Relaxed surfaces of InRhS3 (I41/amd)

Miller indices refer to the conventional cell with roughly a = 7.3 Å, c = 30.8 Å. A slab's termination, or an adsorbate's site, needn't be the most stable one. Unless it was free, the lattice is the bulk crystal's, which may come from another functional.

A (001) slab (8 In, 8 Rh and 24 S atoms), relaxed in r2SCAN:
40
Lattice="7.4459 0 0 0 7.4459 0 0 0 27.2423" pbc="T T F"
S 0 4.077 7.157
S 0 7.092 7.157
S 3.723 4.093 7.349
S 3.723 7.076 7.349
Rh 1.883 5.584 7.464
Rh 5.563 5.584 7.464
In 0 1.861 8.306
S 1.96 5.584 9.708
S 5.486 5.584 9.708
In 3.723 0.064 9.869
In 3.723 3.659 9.869
S 1.89 1.861 10.004
S 5.556 1.861 10.004
In 0 5.584 11.243
S 3.723 0.352 12.444
Rh 1.89 1.861 12.385
Rh 5.556 1.861 12.385
S 3.723 3.371 12.444
S 0 0.288 12.53
S 0 3.435 12.53
S 1.573 1.861 14.713
S 5.873 1.861 14.713
S 1.509 5.584 14.798
S 5.937 5.584 14.798
Rh 0 3.751 14.858
Rh 0 7.418 14.858
In 3.723 1.861 16
S 0 3.752 17.238
S 0 7.417 17.238
In 1.798 5.584 17.373
In 5.648 5.584 17.373
S 3.723 3.821 17.534
S 3.723 7.347 17.534
In 0 1.861 18.936
Rh 3.723 3.744 19.778
Rh 3.723 7.425 19.778
S 2.231 5.584 19.893
S 5.214 5.584 19.893
S 2.216 1.861 20.086
S 5.23 1.861 20.086

A (103) slab (16 In, 16 Rh and 48 S atoms), relaxed in r2SCAN with the first 31 atoms held:
80
Lattice="7.4459 0 0 -3.7229 18.763 0 0 0 26.2893" pbc="T T F"
S 1.861 10.649 11.307
S -1.861 10.778 11.325
S -1.861 17.121 11.391
S 4.013 1.095 11.54
S 7.156 1.095 11.54
S 5.584 4.278 11.498
S 1.861 17.176 11.508
S -0.067 13.62 11.552
S 3.79 13.62 11.552
S 1.861 4.518 11.676
S 0.352 7.53 11.673
S 3.371 7.53 11.673
In 1.861 2.109 12.291
In 1.861 14.881 12.486
Rh 1.861 6.403 13.12
In -1.861 12.632 13.136
Rh 5.584 0.097 13.153
In 1.861 10.383 13.787
In 5.584 4.391 13.982
S 5.584 1.982 14.597
S 0.352 17.734 14.599
S 3.371 17.734 14.599
S 0.29 5.405 14.733
S 3.433 5.405 14.733
S -0.067 11.644 14.721
S 3.79 11.644 14.721
S 1.861 2.222 14.775
S 1.861 8.088 14.764
S 5.584 8.143 14.882
S -1.861 14.486 14.948
S 1.861 14.614 14.966
Rh 5.584 4.199 7.445
S 5.584 6.214 8.349
S -0.114 16.197 8.566
S 3.837 16.197 8.566
S -0.315 3.226 8.689
S 4.038 3.226 8.689
S 1.861 6.682 8.713
S 1.861 12.418 8.771
S 5.584 0.254 8.94
S -1.861 12.528 8.883
In 1.861 14.835 8.865
S 0.115 9.582 8.952
S 3.608 9.582 8.952
S 1.861 0.343 9.262
In 0.072 5.459 10.03
In 3.651 5.459 10.03
In -1.861 14.907 9.951
Rh -0.017 11.626 10.132
Rh 3.74 11.626 10.132
Rh -0.042 18.024 10.103
Rh 3.765 18.024 10.103
Rh 5.584 2.262 10.19
In 5.584 8.51 10.188
Rh 1.861 8.566 10.176
Rh 1.861 4.236 16.085
Rh -0.018 7.246 16.13
Rh 3.741 7.246 16.13
Rh -0.019 13.64 16.141
Rh 3.742 13.64 16.141
Rh 1.861 16.7 16.093
In -1.861 16.757 16.084
In -0.071 1.04 16.236
In 3.794 1.04 16.236
In -1.861 10.373 16.221
S 5.584 6.165 17.146
S 1.861 6.252 17.325
S 0.112 15.686 17.326
S 3.611 15.686 17.326
S -1.861 12.717 17.385
In 1.861 10.488 17.458
S 1.861 12.883 17.522
S 0.316 3.275 17.587
S 3.407 3.275 17.587
S 1.861 18.584 17.557
S -0.111 9.075 17.681
S 3.834 9.075 17.681
S 1.861 0.273 17.917
Rh 1.861 2.286 18.818
In 5.584 7.578 19.419

A (103) slab (32 In, 32 Rh and 96 S atoms), relaxed in r2SCAN:
160
Lattice="14.8917 0 0 -3.7229 18.763 0 0 0 26.3395" pbc="T T F"
In 9.142 3.648 6.927
Rh 5.56 8.466 7.457
Rh 9.285 15.152 7.501
S 5.533 10.503 8.293
S -1.908 11.141 8.538
S 7.553 1.887 8.635
S 11.004 1.905 8.595
S 0.24 2.011 8.551
S 3.65 1.959 8.602
S -0.88 7.679 8.556
S 11.949 7.674 8.57
S 9.281 11.128 8.618
S 7.142 7.574 8.719
S 1.845 11.059 8.687
In 13.118 0.778 8.796
S 4.047 7.518 8.756
S 7.681 14.237 8.77
S 10.9 14.247 8.752
S 1.904 16.848 8.796
In 5.545 0.507 8.92
S 0.122 14.097 8.929
S -1.834 17.033 8.889
S 5.586 17.003 8.91
S 9.307 16.982 8.865
S 3.728 13.962 9.011
S 13.034 4.596 9.149
S 5.614 4.658 9.095
S 9.344 4.809 9.345
S 1.871 4.891 9.547
In 11.19 9.937 9.836
In 1.928 0.645 9.948
In 7.509 9.841 9.943
In -0.085 9.892 9.853
In 9.28 0.576 10.026
In 3.592 9.753 9.999
Rh 9.309 13.039 10.067
Rh 0.017 16.094 10.148
Rh 11.189 16.143 10.133
Rh 1.871 12.95 10.158
Rh 3.764 16.044 10.17
Rh 7.444 16.131 10.16
Rh 11.152 3.606 10.302
Rh 0.039 3.656 10.318
Rh 3.738 3.688 10.302
Rh 7.485 3.656 10.281
Rh 5.622 6.667 10.303
In -1.703 12.887 10.267
Rh 12.995 6.578 10.378
In 5.433 12.887 10.652
S 1.872 15.037 11.275
S 9.321 15.096 11.279
S -1.865 15.239 11.317
S 5.631 15.283 11.405
S 9.3 2.647 11.51
S 1.9 2.678 11.525
S 12.987 8.728 11.481
S 5.589 8.785 11.514
S 7.695 11.983 11.451
S 10.911 11.983 11.479
S 3.778 18.044 11.543
S -0.052 18.094 11.541
S 11.284 18.094 11.515
S 13.03 2.71 11.605
S 5.625 2.795 11.587
S 1.729 8.891 11.638
S 9.377 8.971 11.609
S 3.367 11.837 11.605
S 0.256 11.901 11.58
S 7.35 18.061 11.569
S 11.484 5.387 11.747
S 4.124 5.481 11.717
S 7.172 5.476 11.678
S -0.377 5.409 11.773
In 1.863 6.483 12.294
In 9.329 6.588 12.409
In 13.04 0.42 12.595
In 5.594 0.499 12.604
Rh 1.788 10.791 13.123
Rh 9.347 10.894 13.066
In -1.815 17.038 13.124
Rh 5.658 4.574 13.216
In 5.538 17.09 13.216
Rh 12.99 4.471 13.273
In 1.852 14.866 13.735
In 9.298 14.945 13.744
In 13.009 8.777 13.931
In 5.583 8.882 14.045
S 3.322 9.884 14.622
S 7.823 9.956 14.566
S 10.853 9.978 14.593
S 4.078 3.528 14.734
S 12.961 6.394 14.73
S 5.717 6.474 14.702
S 0.273 9.889 14.661
S 9.308 12.655 14.734
S 7.19 3.464 14.76
S 1.857 6.58 14.826
S 1.821 12.57 14.752
S -1.854 12.718 14.829
S 5.546 12.687 14.815
S 3.775 16.034 14.798
S 7.331 16.034 14.824
S -0.055 16.084 14.796
S 11.265 16.067 14.77
S 1.815 0.082 14.934
S -0.249 3.382 14.889
S 11.426 3.382 14.86
S 9.351 6.637 14.859
S 9.311 0.126 15.023
S 5.573 0.328 15.065
S 13.017 0.269 15.061
In 2.012 2.478 15.687
Rh 1.824 8.698 16.036
Rh 9.343 8.787 15.961
Rh 3.708 11.677 16.038
Rh 7.407 11.709 16.021
Rh 11.185 11.759 16.038
In 9.149 2.478 16.072
Rh -0.039 11.709 16.058
Rh 5.575 2.415 16.182
Rh 3.706 18.034 16.191
Rh 7.425 17.985 16.206
Rh 11.171 17.997 16.18
Rh -0.041 18.084 16.17
Rh 13.029 2.326 16.273
In 3.854 5.612 16.341
In -1.834 14.789 16.314
In -0.064 5.524 16.397
In 5.518 14.72 16.391
In 11.148 5.428 16.504
In 7.53 5.473 16.486
S 5.575 10.474 16.792
S -1.898 10.556 16.995
S 1.832 10.707 17.244
S 9.303 10.769 17.19
S 3.718 1.403 17.329
S 7.323 1.268 17.411
In 1.9 14.858 17.419
S -1.863 17.124 17.43
In 9.219 14.587 17.544
S 5.557 17.094 17.45
S 9.307 17.146 17.475
S 1.819 17.28 17.544
S 11.438 1.118 17.588
S 14.657 1.128 17.569
S 0.304 7.791 17.62
S 3.399 7.847 17.584
S 13.057 4.237 17.721
S 5.601 4.306 17.652
S 3.796 13.406 17.737
S -0.107 13.478 17.705
S 11.333 13.46 17.744
S 9.354 4.224 17.801
S 8.326 7.686 17.784
S 10.388 7.691 17.769
S 7.206 13.354 17.788
S 1.913 4.862 18.046
Rh 13.052 0.213 18.839
Rh 1.886 6.899 18.882
In -1.696 11.717 19.412
